Relaxed surfaces of Cu2CdSiTeS3 (Cm)

Miller indices refer to the conventional cell with roughly a = 8.0 Å, b = 7.9 Å, c = 6.6 Å, beta = 125.5°. A slab's termination, or an adsorbate's site, needn't be the most stable one. Unless it was free, the lattice is the bulk crystal's, which may come from another functional.

A (001) slab (3 Cd, 6 Cu, 9 S, 3 Si and 3 Te atoms), relaxed in r2SCAN with the first 10 atoms held:
24
Lattice="5.634 0 0 -0.0433 5.6339 0 0 0 30.331" pbc="T T F"
Cu 1.413 1.682 12.507
Cu 3.92 4.208 12.507
S 2.894 0.298 13.649
S 5.315 2.738 13.649
Cd 1.127 4.472 14.935
Si 4.142 1.481 14.963
S 5.306 0.325 16.361
Te 2.748 2.864 16.503
Cu 1.004 1.51 17.824
Cu 4.088 4.618 17.824
Cu 1.448 1.34 8.197
S 0.169 3.049 8.287
S 2.699 5.285 8.285
Cd 4.098 1.529 9.584
Si 1.428 4.177 9.635
S 2.593 3.019 11.05
Te 0.033 5.557 11.194
S 2.385 0.055 18.964
S 5.573 3.22 18.965
Cd 4.042 1.57 20.308
Si 1.238 4.362 20.268
S 2.612 3.334 21.541
Cu 1.288 1.737 21.971
Te 5.407 5.485 22.039

A (001) slab (3 Cd, 6 Cu, 9 S, 3 Si and 3 Te atoms), relaxed in r2SCAN with the first 8 atoms held:
24
Lattice="5.634 0 0 -0.0433 5.6339 0 0 0 29.0095" pbc="T T F"
Cu 1.413 1.682 12.507
Cu 3.92 4.208 12.507
S 2.894 0.298 13.649
S 5.315 2.738 13.649
Cd 1.127 4.472 14.935
Si 4.142 1.481 14.963
S 5.306 0.325 16.361
Te 2.748 2.864 16.503
Cu 0.693 1.03 8.007
Cu 4.566 4.933 8.007
S 0.149 3.124 8.19
S 2.468 5.461 8.19
Cd 4.132 1.491 9.57
Si 1.397 4.205 9.612
S 2.609 3.002 10.936
Te 0.054 5.538 11.25
Cu 1.012 1.496 17.877
Cu 4.103 4.61 17.877
S 2.413 0.035 18.943
S 5.575 3.221 18.943
Si 1.257 4.344 20.292
Cd 3.984 1.638 20.399
S 2.42 3.189 21.571
Te 5.605 0.029 21.936

A (110) slab (6 Cd, 12 Cu, 18 S, 6 Si and 6 Te atoms), relaxed in r2SCAN with the first 22 atoms held:
48
Lattice="6.6369 0 0 1.6873 10.1228 0 0 0 29.4523" pbc="T T F"
S 1.889 1.167 11.495
S 6.051 6.228 11.495
Cd 4.269 0.412 12.214
Cd 1.795 5.474 12.214
Te 5.467 2.802 12.939
Te 2.992 7.864 12.939
Cu 1.205 2.022 13.549
Cu 5.367 7.084 13.549
S 2.105 4.016 14.343
S 6.267 9.077 14.343
Si 4.184 3.726 14.869
Si 1.709 8.787 14.869
S 1.1 0.488 15.267
S 5.262 5.55 15.267
Cu 3.333 0.273 15.801
Cu 7.495 5.334 15.801
S 4.16 2.325 16.519
S 1.685 7.387 16.519
Cd 6.541 1.571 17.238
Cd 4.066 6.632 17.238
Te 1.101 3.961 17.963
Te 5.263 9.022 17.963
Te 2.812 1.468 7.742
Te 7.486 7.129 7.691
Cd 2.556 9.503 7.96
Cu 5.047 1.154 9.022
Cu 2.663 6.104 9.104
S 6.375 2.962 9.192
S 4.08 7.858 9.375
Si 1.737 2.51 9.78
Si 6.166 7.634 9.829
S 2.937 4.266 10.253
S 7.196 9.485 10.321
Cu 5.22 4.152 10.756
Cu 2.821 9.234 10.793
Cu 7.641 8.129 18.642
Cu 3.445 3.101 18.665
S 4.419 5.157 19.345
S 0.114 0.095 19.353
Si 3.906 10.093 19.872
Si 6.466 4.674 19.985
Cu 5.486 1.672 20.405
S 1.097 6.488 20.376
S 3.253 1.7 20.453
Cu 3.37 6.751 20.481
Cd 6.06 8.1 20.946
S 6.437 3.376 21.548
S 3.812 8.692 21.549
